Relaxed structures: P-4m2 CdZnTe2(100) [zincblende (110)] on Imma MgB7(011)

4 cells of CdZnTe2(100) on 3 of MgB7(011), with [021] along [31-1]; the film is strained by +3.4% and +0.8% in the plane and −1.7% along its normal. The learned potential PET-MAD placed the film on the substrate, for up to three pairs of terminations. DFT then relaxed up to 6 Å on each side of the interface, with the rest of the substrate held and the rest of the film rigid, and the same atoms of each slab alone.

The interface (252 B, 20 Cd, 36 Mg, 40 Te and 20 Zn atoms), relaxed in r2SCAN+rVV10:
368
Lattice="8.9317 6.5951 0 -8.9317 6.5951 0 0 0 53.76" pbc="T T F"
B -2.126 2.177 7.228
B 2.128 2.179 7.233
B -5.103 8.772 7.228
B -0.849 8.774 7.233
B 0.851 8.772 7.228
B 5.105 8.774 7.233
B -7.331 6.996 7.278
B -4.574 7.005 7.279
B -1.377 6.996 7.278
B 1.381 7.005 7.279
B 4.578 6.996 7.278
B 7.335 7.005 7.279
Mg -2.954 4.418 7.376
Mg 3 4.418 7.376
Mg 0.023 11.013 7.376
B -5.957 5.987 7.518
B -0.002 5.987 7.518
B 5.952 5.987 7.518
B 0.001 0.289 7.809
B -2.976 6.884 7.809
B 2.978 6.884 7.809
B -0.91 2.989 8.205
B 0.91 2.99 8.203
B -5.953 7.596 8.153
B 0.001 7.596 8.153
B 5.955 7.596 8.153
B -3.887 9.584 8.205
B -2.067 9.585 8.203
B 2.068 9.584 8.205
B 3.888 9.585 8.203
B -5.953 4.529 8.443
B 0.002 4.529 8.443
B 5.956 4.529 8.443
B -0.001 1.719 9.026
B -2.978 8.314 9.026
B 2.976 8.314 9.026
B -4.503 4.094 9.483
B -1.448 4.096 9.486
B 1.452 4.094 9.483
B 4.506 4.096 9.486
B -1.525 10.69 9.483
B 1.529 10.691 9.486
B -2.977 4.867 9.619
B 2.978 4.867 9.619
Mg -7.468 6.507 9.576
Mg -4.442 6.505 9.575
Mg -1.514 6.507 9.576
Mg 1.512 6.505 9.575
Mg 4.441 6.507 9.576
Mg 7.466 6.505 9.575
B 0.001 11.462 9.619
B -1.466 2.367 9.873
B 1.466 2.366 9.871
B -5.954 8.069 9.918
B 0.001 8.069 9.918
B 5.955 8.069 9.918
B -4.444 8.962 9.873
B -1.511 8.961 9.871
B 1.511 8.962 9.873
B 4.444 8.961 9.871
B -5.953 4.807 10.292
B 0.001 4.807 10.292
B 5.956 4.807 10.292
B 0.001 1.979 10.867
B -2.977 8.574 10.867
B 2.978 8.574 10.867
B -0.918 3.521 11.139
B 0.92 3.521 11.137
B -3.895 10.116 11.139
B -2.057 10.116 11.137
B 2.059 10.116 11.139
B 3.897 10.116 11.137
B -2.977 5.556 11.22
B 2.977 5.556 11.22
B -5.955 6.387 11.179
B 0 6.387 11.179
B 5.954 6.387 11.179
B 0 12.151 11.22
B 0 0.638 11.954
B -2.977 7.233 11.954
B 2.977 7.233 11.954
B -7.461 6.164 12.075
B -4.448 6.164 12.075
B -1.506 6.164 12.075
B 1.506 6.164 12.075
B 4.448 6.164 12.075
B 7.461 6.164 12.075
Mg -5.955 8.472 12.129
Mg 0 8.472 12.129
Mg 5.955 8.472 12.129
B -3.904 4.406 12.226
B -2.05 4.406 12.226
B 2.05 4.406 12.226
B 3.904 4.406 12.226
B -0.927 11.001 12.226
B 0.927 11.001 12.226
B -8.005 7.08 13.496
B -3.904 7.08 13.496
B -2.05 7.08 13.496
B 2.05 7.08 13.496
B 3.904 7.08 13.496
B 8.005 7.08 13.496
Mg 0 3.014 13.592
B -4.448 5.321 13.646
B -1.506 5.321 13.646
B 1.506 5.321 13.646
B 4.448 5.321 13.646
Mg -2.977 9.609 13.592
Mg 2.977 9.609 13.592
B -1.471 11.916 13.646
B 1.471 11.916 13.646
B -2.977 4.253 13.767
B 2.977 4.253 13.767
B 0 10.848 13.767
B -5.955 5.15 14.504
B 0 5.15 14.504
B 5.955 5.15 14.504
B -2.977 5.938 14.516
B 2.977 5.938 14.516
B 0 12.534 14.516
B -6.881 7.94 14.603
B -5.027 7.94 14.603
B -0.927 7.94 14.603
B 0.927 7.94 14.603
B 5.027 7.94 14.603
B 6.881 7.94 14.603
B -2.977 2.877 14.836
B 2.977 2.877 14.836
B 0 9.472 14.836
B -5.955 6.67 15.457
B 0 6.67 15.457
B 5.955 6.67 15.457
B -1.506 2.495 15.842
B 1.506 2.495 15.842
B -4.483 9.09 15.842
B -1.471 9.09 15.842
B 1.471 9.09 15.842
B 4.483 9.09 15.842
B 0 3.369 15.887
B -2.977 9.964 15.887
B 2.977 9.964 15.887
Mg -4.466 4.928 16.056
Mg -1.489 4.928 16.056
Mg 1.489 4.928 16.056
Mg 4.466 4.928 16.056
Mg -1.489 11.523 16.056
Mg 1.489 11.523 16.056
B -2.977 6.487 16.224
B 2.977 6.487 16.224
B 0 13.082 16.224
B -7.426 7.36 16.27
B -4.483 7.36 16.27
B -1.471 7.36 16.27
B 1.471 7.36 16.27
B 4.483 7.36 16.27
B 7.426 7.36 16.27
B -2.977 3.185 16.654
B 2.977 3.185 16.654
B 0 9.78 16.654
B -5.955 6.978 17.275
B 0 6.978 17.275
B 5.955 6.978 17.275
B -2.05 1.915 17.509
B 2.05 1.915 17.509
B -5.027 8.51 17.509
B -0.927 8.51 17.509
B 0.927 8.51 17.509
B 5.028 8.51 17.509
B 0 3.917 17.596
B -2.977 4.706 17.608
B 2.977 4.706 17.608
B -2.977 10.512 17.596
B 2.977 10.512 17.596
B 0 11.301 17.608
B -5.955 5.603 18.344
B 0 5.603 18.344
B 5.955 5.603 18.344
Mg 0 0.247 18.52
B -4.483 4.534 18.466
B -1.471 4.534 18.466
B 1.471 4.534 18.466
B 4.483 4.534 18.466
Mg -2.977 6.842 18.52
Mg 2.977 6.842 18.52
B -1.506 11.129 18.466
B 1.506 11.129 18.466
B -0.927 2.775 18.616
B 0.927 2.775 18.616
B -3.904 9.37 18.616
B -2.05 9.37 18.616
B 2.05 9.37 18.616
B 3.904 9.37 18.616
B -6.881 5.45 19.886
B -5.027 5.45 19.886
B -0.927 5.45 19.886
B 0.927 5.45 19.886
B 5.027 5.45 19.886
B 6.881 5.45 19.886
B -4.483 3.691 20.036
B -1.471 3.691 20.036
B 1.471 3.691 20.036
B 4.483 3.691 20.036
Mg -5.955 7.979 19.983
Mg 0 7.979 19.983
Mg 5.955 7.979 19.983
B -1.506 10.286 20.036
B 1.506 10.286 20.036
B 0 2.623 20.158
B -2.977 9.218 20.158
B 2.977 9.218 20.158
B -2.975 3.504 20.901
B 2.979 3.517 20.907
B 0.002 4.306 20.899
B -0.008 10.115 20.903
B -2.981 10.895 20.902
B 2.975 10.902 20.903
B -7.996 6.321 20.994
B -3.91 6.326 20.989
B -2.051 6.325 20.994
B 2.049 6.328 20.988
B 3.905 6.328 20.993
B 8.004 6.32 20.985
B 0.001 1.255 21.226
B -2.983 7.859 21.236
B 2.973 7.862 21.233
B -2.983 5.045 21.83
B 2.975 5.048 21.847
B -0.001 11.644 21.839
B -7.46 7.467 22.246
B -4.452 7.472 22.235
B 1.503 7.471 22.239
B 7.47 7.466 22.24
B 5.961 8.35 22.249
B -1.523 7.466 22.269
B 4.447 7.478 22.25
B -5.955 8.348 22.294
B -0.007 8.342 22.294
Mg -4.477 3.316 22.458
Mg -1.485 3.335 22.481
Mg 1.472 3.302 22.465
Mg 4.455 3.331 22.514
Mg -1.5 9.923 22.505
Mg 1.492 9.916 22.461
B -5.961 4.877 22.608
B -0.001 4.901 22.566
B 5.948 4.904 22.578
B -4.452 5.738 22.644
B 1.516 5.745 22.64
B 7.469 5.739 22.644
B -7.468 5.739 22.663
B -1.52 5.732 22.65
B 4.434 5.748 22.66
B 0.001 1.541 23.043
B -2.998 8.129 23.076
B 2.967 8.135 23.072
B -2.993 5.338 23.67
B 2.97 5.343 23.675
B 0 11.93 23.663
B -2.081 6.84 23.92
B -8.023 6.875 23.923
B -3.928 6.868 23.902
B 2.063 6.873 23.913
B 3.895 6.88 23.924
B 8.02 6.864 23.905
B -2.986 2.269 24.016
B 0.005 8.867 24.041
B 2.96 2.291 24.083
B -0.004 3.011 24.057
B -2.984 9.621 24.133
B 2.986 9.663 24.091
B -3.027 3.885 24.553
B -0.001 10.501 24.632
B -1.538 2.873 24.816
B 2.888 3.966 24.759
Mg 0.265 5.3 24.8
Mg 5.924 5.465 24.797
B 1.486 9.325 24.8
B 4.523 9.436 24.816
B 1.52 2.89 24.879
Mg -5.857 5.393 24.862
B -0.86 7.62 24.887
B 6.811 7.677 24.894
B -4.498 9.354 24.865
B -1.454 9.391 24.858
B 0.892 7.647 25.008
B -6.877 7.72 24.998
B -5.102 7.664 24.997
B 5.074 7.703 24.984
Zn 0.965 2.068 26.765
Te 4.033 4.418 26.771
Te -0.723 10.422 26.821
Zn -4.445 8.36 26.868
Zn 1.383 8.663 26.927
Zn 4.98 8.709 26.908
Te -1.421 3.465 27.058
Te 3.169 10.631 27.369
Cd -1.499 5.708 28.808
Cd 7.494 5.787 28.912
Te 0.838 0.868 29.125
Te 0.805 7.341 29.119
Te -3.678 7.462 29.142
Cd 2.982 5.62 29.186
Te 5.206 7.372 29.175
Cd -5.909 5.755 29.493
Te -1.419 10.543 31.137
Te -1.475 3.971 31.154
Zn 0.741 8.957 31.245
Zn 0.687 2.425 31.275
Te 2.996 3.812 31.291
Zn 5.307 8.993 31.269
Zn -3.627 9.056 31.289
Te 3.01 10.354 31.424
Te 0.778 0.849 33.429
Cd -5.921 5.687 33.428
Cd -1.455 5.687 33.428
Cd 3.011 5.687 33.428
Cd 7.477 5.687 33.428
Te -3.688 7.444 33.429
Te 0.778 7.444 33.429
Te 5.244 7.444 33.429
Zn 0.778 2.384 35.605
Te -1.455 3.874 35.605
Te 3.011 3.874 35.605
Zn -3.687 8.979 35.605
Zn 0.778 8.979 35.605
Zn 5.244 8.979 35.605
Te -1.455 10.469 35.605
Te 3.011 10.469 35.605
Te 0.778 0.849 37.783
Cd -5.921 5.687 37.782
Cd -1.455 5.687 37.782
Cd 3.011 5.687 37.782
Cd 7.477 5.687 37.782
Te -3.688 7.444 37.783
Te 0.778 7.444 37.783
Te 5.244 7.444 37.783
Zn 0.778 2.384 39.96
Te -1.455 3.874 39.959
Te 3.011 3.874 39.959
Zn -3.687 8.979 39.96
Zn 0.778 8.979 39.96
Zn 5.244 8.979 39.96
Te -1.455 10.469 39.959
Te 3.011 10.469 39.959
Te 0.778 0.849 42.137
Cd -5.921 5.687 42.136
Cd -1.455 5.687 42.136
Cd 3.011 5.687 42.136
Cd 7.477 5.687 42.136
Te -3.688 7.444 42.137
Te 0.778 7.444 42.137
Te 5.244 7.444 42.137
Te -1.456 3.861 44.314
Te 3.009 3.861 44.314
Te -1.456 10.456 44.314
Te 3.01 10.456 44.314
Zn 0.777 2.361 44.354
Zn -3.689 8.957 44.354
Zn 0.777 8.957 44.354
Zn 5.243 8.957 44.354
Cd -5.924 6.15 45.878
Cd -1.458 6.15 45.878
Cd 3.008 6.15 45.878
Cd 7.474 6.15 45.878
Te 0.775 1.005 46.593
Te -3.691 7.6 46.593
Te 0.775 7.6 46.593
Te 5.241 7.6 46.593

The strained slab of P-4m2 CdZnTe2(100) [zincblende (110)] alone (20 Cd, 40 Te and 20 Zn atoms), relaxed in r2SCAN+rVV10:
80
Lattice="8.9317 6.5951 0 -8.9317 6.5951 0 0 0 33.6" pbc="T T F"
Te -1.532 4.087 6.857
Te 2.934 4.089 6.858
Te -1.534 10.685 6.859
Te 2.932 10.682 6.859
Zn -3.768 2.968 7.644
Zn 0.7 2.967 7.643
Zn -3.767 9.563 7.643
Zn 0.697 9.563 7.643
Cd -5.994 5.791 9.111
Cd -1.527 5.79 9.11
Cd 2.939 5.791 9.11
Cd 7.404 5.792 9.111
Te 0.703 0.95 9.291
Te -3.763 7.544 9.292
Te 0.703 7.545 9.291
Te 5.168 7.547 9.292
Zn 0.704 2.533 11.441
Te -1.531 4.027 11.374
Te 2.935 4.027 11.373
Zn -3.762 9.128 11.441
Zn 0.703 9.128 11.441
Zn 5.169 9.129 11.442
Te -1.531 10.623 11.373
Te 2.935 10.622 11.373
Te 0.706 0.97 13.578
Cd -5.993 5.808 13.578
Cd -1.527 5.808 13.578
Cd 2.938 5.808 13.578
Cd 7.404 5.808 13.578
Te -3.76 7.565 13.578
Te 0.706 7.565 13.578
Te 5.171 7.565 13.578
Zn 0.706 2.505 15.755
Te -1.527 3.995 15.755
Te 2.939 3.995 15.755
Zn -3.76 9.1 15.755
Zn 0.706 9.1 15.755
Zn 5.172 9.1 15.755
Te -1.527 10.591 15.755
Te 2.939 10.591 15.755
Te 0.706 0.97 17.932
Cd -5.993 5.808 17.932
Cd -1.527 5.808 17.932
Cd 2.938 5.808 17.932
Cd 7.404 5.808 17.932
Te -3.76 7.565 17.932
Te 0.706 7.565 17.932
Te 5.171 7.565 17.932
Zn 0.706 2.505 20.109
Te -1.527 3.995 20.109
Te 2.939 3.995 20.109
Zn -3.76 9.1 20.109
Zn 0.706 9.1 20.109
Zn 5.172 9.1 20.109
Te -1.527 10.591 20.109
Te 2.939 10.591 20.109
Te 0.706 0.97 22.286
Cd -5.993 5.808 22.286
Cd -1.527 5.808 22.286
Cd 2.938 5.808 22.286
Cd 7.404 5.808 22.286
Te -3.76 7.565 22.286
Te 0.706 7.565 22.286
Te 5.171 7.565 22.286
Zn 0.705 2.483 24.503
Te -1.529 3.982 24.464
Te 2.937 3.982 24.464
Zn -3.761 9.078 24.503
Zn 0.705 9.078 24.503
Zn 5.171 9.078 24.503
Te -1.529 10.577 24.464
Te 2.937 10.577 24.464
Cd -5.996 6.271 26.028
Cd -1.53 6.271 26.028
Cd 2.936 6.271 26.028
Cd 7.402 6.271 26.028
Te 0.702 1.126 26.742
Te -3.763 7.721 26.742
Te 0.703 7.721 26.742
Te 5.168 7.721 26.742

The interface (252 B, 20 Cd, 36 Mg, 40 Te and 20 Zn atoms), relaxed in r2SCAN+rVV10:
368
Lattice="8.9317 6.5951 0 -8.9317 6.5951 0 0 0 53.76" pbc="T T F"
B -2.126 2.177 7.024
B 2.128 2.179 7.029
B -5.103 8.772 7.024
B -0.849 8.774 7.029
B 0.851 8.772 7.024
B 5.105 8.774 7.029
B -7.331 6.996 7.074
B -4.574 7.005 7.075
B -1.377 6.996 7.074
B 1.381 7.005 7.075
B 4.578 6.996 7.074
B 7.335 7.005 7.075
Mg -2.954 4.418 7.172
Mg 3 4.418 7.172
Mg 0.023 11.013 7.172
B -5.957 5.987 7.315
B -0.002 5.987 7.315
B 5.952 5.987 7.315
B 0.001 0.289 7.605
B -2.976 6.884 7.605
B 2.978 6.884 7.605
B -5.953 7.596 7.949
B 0.001 7.596 7.949
B 5.955 7.596 7.949
B -0.91 2.989 8.001
B 0.91 2.99 7.999
B -3.887 9.584 8.001
B -2.067 9.585 7.999
B 2.068 9.584 8.001
B 3.888 9.585 7.999
B -5.953 4.529 8.24
B 0.002 4.529 8.24
B 5.956 4.529 8.24
B -0.001 1.719 8.823
B -2.978 8.314 8.823
B 2.976 8.314 8.823
B -4.503 4.094 9.28
B -1.448 4.096 9.283
B 1.452 4.094 9.28
B 4.506 4.096 9.283
B -1.525 10.69 9.28
B 1.529 10.691 9.283
B -2.977 4.867 9.415
B 2.978 4.867 9.415
Mg -7.468 6.507 9.372
Mg -4.442 6.505 9.371
Mg -1.514 6.507 9.372
Mg 1.512 6.505 9.371
Mg 4.441 6.507 9.372
Mg 7.466 6.505 9.371
B 0.001 11.462 9.415
B -1.466 2.367 9.669
B 1.466 2.366 9.667
B -5.954 8.069 9.715
B 0.001 8.069 9.715
B 5.955 8.069 9.715
B -4.444 8.962 9.669
B -1.511 8.961 9.667
B 1.511 8.962 9.669
B 4.444 8.961 9.667
B -5.953 4.807 10.088
B 0.001 4.807 10.088
B 5.956 4.807 10.088
B 0.001 1.979 10.663
B -2.977 8.574 10.663
B 2.978 8.574 10.663
B -0.918 3.521 10.935
B 0.92 3.521 10.933
B -3.895 10.116 10.935
B -2.057 10.116 10.933
B 2.059 10.116 10.935
B 3.897 10.116 10.933
B -2.977 5.556 11.017
B 2.977 5.556 11.017
B -5.955 6.387 10.976
B 0 6.387 10.976
B 5.954 6.387 10.976
B 0 12.151 11.017
B 0 0.638 11.75
B -2.977 7.233 11.75
B 2.977 7.233 11.75
B -7.461 6.164 11.872
B -4.448 6.164 11.872
B -1.506 6.164 11.872
B 1.506 6.164 11.872
B 4.448 6.164 11.872
B 7.461 6.164 11.872
Mg -5.955 8.472 11.925
Mg 0 8.472 11.925
Mg 5.955 8.472 11.925
B -3.904 4.406 12.022
B -2.05 4.406 12.022
B 2.05 4.406 12.022
B 3.904 4.406 12.022
B -0.927 11.001 12.022
B 0.927 11.001 12.022
B -8.005 7.08 13.292
B -3.904 7.08 13.292
B -2.05 7.08 13.292
B 2.05 7.08 13.292
B 3.904 7.08 13.292
B 8.005 7.08 13.292
Mg 0 3.014 13.389
B -4.448 5.321 13.442
B -1.506 5.321 13.442
B 1.506 5.321 13.442
B 4.448 5.321 13.442
Mg -2.977 9.609 13.389
Mg 2.977 9.609 13.389
B -1.471 11.916 13.442
B 1.471 11.916 13.442
B -2.977 4.253 13.564
B 2.977 4.253 13.564
B 0 10.848 13.564
B -5.955 5.15 14.3
B 0 5.15 14.3
B 5.955 5.15 14.3
B -2.977 5.938 14.312
B 2.977 5.938 14.312
B 0 12.534 14.312
B -6.881 7.94 14.399
B -5.027 7.94 14.399
B -0.927 7.94 14.399
B 0.927 7.94 14.399
B 5.027 7.94 14.399
B 6.881 7.94 14.399
B -2.977 2.877 14.633
B 2.977 2.877 14.633
B 0 9.472 14.633
B -5.955 6.67 15.254
B 0 6.67 15.254
B 5.955 6.67 15.254
B -1.506 2.495 15.638
B 1.506 2.495 15.638
B -4.483 9.09 15.638
B -1.471 9.09 15.638
B 1.471 9.09 15.638
B 4.483 9.09 15.638
B 0 3.369 15.684
B -2.977 9.964 15.684
B 2.977 9.964 15.684
Mg -4.466 4.928 15.852
Mg -1.489 4.928 15.852
Mg 1.489 4.928 15.852
Mg 4.466 4.928 15.852
Mg -1.489 11.523 15.852
Mg 1.489 11.523 15.852
B -2.977 6.487 16.021
B 2.977 6.487 16.021
B 0 13.082 16.021
B -7.426 7.36 16.066
B -4.483 7.36 16.066
B -1.471 7.36 16.066
B 1.471 7.36 16.066
B 4.483 7.36 16.066
B 7.426 7.36 16.066
B -2.977 3.185 16.451
B 2.977 3.185 16.451
B 0 9.78 16.451
B -5.955 6.978 17.072
B 0 6.978 17.072
B 5.955 6.978 17.072
B -2.05 1.915 17.305
B 2.05 1.915 17.305
B -5.027 8.51 17.305
B -0.927 8.51 17.305
B 0.927 8.51 17.305
B 5.028 8.51 17.305
B 0 3.917 17.392
B -2.977 4.706 17.404
B 2.977 4.706 17.404
B -2.977 10.512 17.392
B 2.977 10.512 17.392
B 0 11.301 17.404
B -5.955 5.603 18.141
B 0 5.603 18.141
B 5.955 5.603 18.141
Mg 0 0.247 18.316
B -4.483 4.534 18.262
B -1.471 4.534 18.262
B 1.471 4.534 18.262
B 4.483 4.534 18.262
Mg -2.977 6.842 18.316
Mg 2.977 6.842 18.316
B -1.506 11.129 18.262
B 1.506 11.129 18.262
B -0.927 2.775 18.412
B 0.927 2.775 18.412
B -3.904 9.37 18.412
B -2.05 9.37 18.412
B 2.05 9.37 18.412
B 3.904 9.37 18.412
B -6.881 5.45 19.683
B -5.027 5.45 19.683
B -0.927 5.45 19.683
B 0.927 5.45 19.683
B 5.027 5.45 19.683
B 6.881 5.45 19.683
B -4.483 3.691 19.833
B -1.471 3.691 19.833
B 1.471 3.691 19.833
B 4.483 3.691 19.833
Mg -5.955 7.979 19.779
Mg 0 7.979 19.779
Mg 5.955 7.979 19.779
B -1.506 10.286 19.833
B 1.506 10.286 19.833
B 0 2.623 19.954
B -2.977 9.218 19.954
B 2.977 9.218 19.954
B -2.974 3.518 20.7
B 2.974 3.518 20.7
B 0 4.303 20.707
B 0 10.089 20.688
B -2.982 10.899 20.7
B 2.981 10.9 20.7
B -8.008 6.327 20.768
B -3.91 6.332 20.793
B -2.054 6.326 20.789
B 2.053 6.326 20.79
B 3.91 6.332 20.793
B 8.007 6.327 20.768
B 0 1.264 21.023
B -2.982 7.865 21.04
B 2.983 7.865 21.04
B -2.98 5.051 21.637
B 2.98 5.051 21.638
B 0 11.643 21.607
B -7.467 7.469 22.031
B -4.456 7.471 22.047
B 4.456 7.471 22.047
B 7.467 7.469 22.031
B 0 8.345 21.987
B -1.514 7.471 22.055
B 1.514 7.472 22.057
B -5.962 8.346 22.081
B 5.961 8.346 22.081
Mg -1.499 9.925 22.249
Mg 1.499 9.925 22.249
Mg -4.461 3.323 22.282
Mg -1.495 3.334 22.309
Mg 1.495 3.334 22.309
Mg 4.461 3.322 22.283
B -5.951 4.884 22.406
B 0 4.896 22.407
B 5.951 4.883 22.406
B -7.464 5.738 22.422
B 7.463 5.738 22.422
B -4.444 5.739 22.451
B -1.521 5.74 22.459
B 1.521 5.741 22.46
B 4.444 5.739 22.451
B 0 1.54 22.868
B -2.992 8.122 22.896
B 2.993 8.122 22.897
B 0 11.91 23.424
B -2.987 5.325 23.457
B 2.987 5.325 23.458
B -8.008 6.846 23.684
B 8.009 6.845 23.684
B -3.916 6.856 23.733
B -2.075 6.854 23.737
B 2.075 6.855 23.738
B 3.916 6.855 23.733
B 0 8.785 23.691
B -2.957 2.261 23.849
B 2.957 2.261 23.85
B 0 3.065 23.909
B -2.966 9.673 23.927
B 2.965 9.675 23.928
B 0.001 10.421 24.25
B -3.019 3.915 24.467
B 3.02 3.916 24.471
B -4.504 9.335 24.615
B 4.501 9.329 24.613
B -1.406 9.395 24.56
B 1.403 9.4 24.562
B -1.514 2.791 24.704
B 1.514 2.792 24.703
Mg -6.029 5.419 24.683
Mg 0.003 5.441 24.694
Mg 6.025 5.416 24.682
B -0.859 7.67 24.729
B 0.86 7.672 24.729
B -6.862 7.658 24.781
B -5.106 7.656 24.8
B 5.106 7.654 24.8
B 6.861 7.657 24.78
Cd 0.005 1.581 26.256
Te -2.191 4.211 26.598
Te 2.176 4.218 26.599
Cd 0.005 9.243 26.681
Cd -4.394 8.764 26.859
Cd 4.397 8.76 26.861
Te -2.362 10.838 27.273
Te 2.371 10.838 27.276
Te 0.002 0.806 29.011
Te 0.003 7.428 29.031
Te -4.507 7.333 29.231
Te 4.512 7.329 29.232
Zn -6.779 5.837 29.271
Zn 6.785 5.835 29.27
Zn -2.209 6.148 29.53
Zn 2.214 6.142 29.526
Cd 0.003 2.536 31.247
Cd -4.415 9.232 31.329
Cd 0.004 9.156 31.298
Cd 4.422 9.231 31.328
Te -2.216 4.318 31.375
Te 2.222 4.317 31.377
Te -2.187 10.94 31.446
Te 2.195 10.941 31.447
Te 0.003 0.822 33.533
Zn -6.695 5.927 33.533
Zn -2.229 5.927 33.533
Zn 2.237 5.927 33.533
Zn 6.703 5.927 33.533
Te -4.462 7.418 33.533
Te 0.004 7.417 33.533
Te 4.469 7.418 33.533
Cd 0.003 2.635 35.71
Te -2.229 4.392 35.71
Te 2.236 4.392 35.71
Cd -4.462 9.23 35.71
Cd 0.003 9.23 35.71
Cd 4.469 9.23 35.71
Te -2.229 10.987 35.71
Te 2.236 10.987 35.71
Te 0.003 0.822 37.887
Zn -6.695 5.927 37.887
Zn -2.229 5.927 37.887
Zn 2.237 5.927 37.887
Zn 6.703 5.927 37.887
Te -4.462 7.418 37.887
Te 0.004 7.417 37.887
Te 4.469 7.418 37.887
Cd 0.003 2.635 40.064
Te -2.229 4.392 40.064
Te 2.236 4.392 40.064
Cd -4.462 9.23 40.064
Cd 0.003 9.23 40.064
Cd 4.469 9.23 40.064
Te -2.229 10.987 40.064
Te 2.236 10.987 40.064
Te 0.003 0.822 42.241
Zn -6.695 5.927 42.241
Zn -2.229 5.927 42.241
Zn 2.237 5.927 42.241
Zn 6.703 5.927 42.241
Te -4.462 7.418 42.241
Te 0.004 7.417 42.241
Te 4.469 7.418 42.241
Te -2.23 4.333 44.369
Te 2.236 4.333 44.369
Te -2.23 10.929 44.369
Te 2.236 10.929 44.369
Cd 0.005 2.57 44.509
Cd -4.46 9.165 44.509
Cd 0.005 9.165 44.509
Cd 4.471 9.165 44.509
Zn -6.698 6.357 46.012
Zn -2.232 6.357 46.012
Zn 2.234 6.357 46.012
Zn 6.699 6.357 46.012
Te 0.002 0.891 46.783
Te -4.464 7.486 46.783
Te 0.002 7.486 46.783
Te 4.468 7.486 46.783

The strained slab of P-4m2 CdZnTe2(100) [zincblende (110)] alone (20 Cd, 40 Te and 20 Zn atoms), relaxed in r2SCAN+rVV10:
80
Lattice="8.9317 6.5951 0 -8.9317 6.5951 0 0 0 33.6" pbc="T T F"
Te -2.233 4.65 6.86
Te 2.232 4.649 6.859
Te -2.234 11.245 6.859
Te 2.232 11.245 6.86
Cd -0.002 3.204 7.585
Cd -4.467 9.799 7.585
Cd -0.002 9.799 7.586
Cd 4.463 9.801 7.587
Zn -6.696 6.019 9.089
Zn -2.23 6.017 9.09
Zn 2.235 6.016 9.09
Zn 6.701 6.017 9.09
Te 0 0.918 9.152
Te -4.465 7.514 9.151
Te 0 7.514 9.152
Te 4.465 7.513 9.152
Te -2.227 4.491 11.305
Te 2.239 4.49 11.305
Te -2.227 11.085 11.305
Te 2.239 11.087 11.304
Cd 0.009 2.73 11.352
Cd -4.457 9.326 11.353
Cd 0.009 9.325 11.353
Cd 4.474 9.326 11.351
Te 0.005 0.9 13.491
Zn -6.693 6.005 13.492
Zn -2.227 6.005 13.492
Zn 2.239 6.005 13.492
Zn 6.705 6.004 13.492
Te -4.46 7.495 13.491
Te 0.005 7.495 13.491
Te 4.471 7.495 13.491
Cd 0.005 2.713 15.668
Te -2.228 4.47 15.668
Te 2.238 4.47 15.668
Cd -4.461 9.308 15.668
Cd 0.005 9.308 15.668
Cd 4.471 9.308 15.668
Te -2.227 11.065 15.668
Te 2.238 11.065 15.668
Te 0.005 0.9 17.846
Zn -6.693 6.005 17.846
Zn -2.227 6.005 17.846
Zn 2.239 6.005 17.846
Zn 6.705 6.004 17.846
Te -4.46 7.495 17.846
Te 0.005 7.495 17.846
Te 4.471 7.495 17.846
Cd 0.005 2.713 20.022
Te -2.228 4.47 20.023
Te 2.238 4.47 20.023
Cd -4.461 9.308 20.022
Cd 0.005 9.308 20.022
Cd 4.471 9.308 20.022
Te -2.227 11.065 20.023
Te 2.238 11.065 20.023
Te 0.005 0.9 22.2
Zn -6.693 6.005 22.2
Zn -2.227 6.005 22.2
Zn 2.239 6.005 22.2
Zn 6.705 6.004 22.2
Te -4.46 7.495 22.2
Te 0.005 7.495 22.2
Te 4.471 7.495 22.2
Te -2.228 4.411 24.327
Te 2.238 4.411 24.327
Te -2.228 11.006 24.327
Te 2.238 11.006 24.327
Cd 0.007 2.647 24.467
Cd -4.459 9.242 24.467
Cd 0.007 9.242 24.467
Cd 4.473 9.242 24.467
Zn -6.696 6.435 25.97
Zn -2.23 6.435 25.97
Zn 2.236 6.435 25.97
Zn 6.701 6.435 25.97
Te 0.004 0.968 26.741
Te -4.462 7.564 26.741
Te 0.004 7.563 26.741
Te 4.47 7.564 26.741
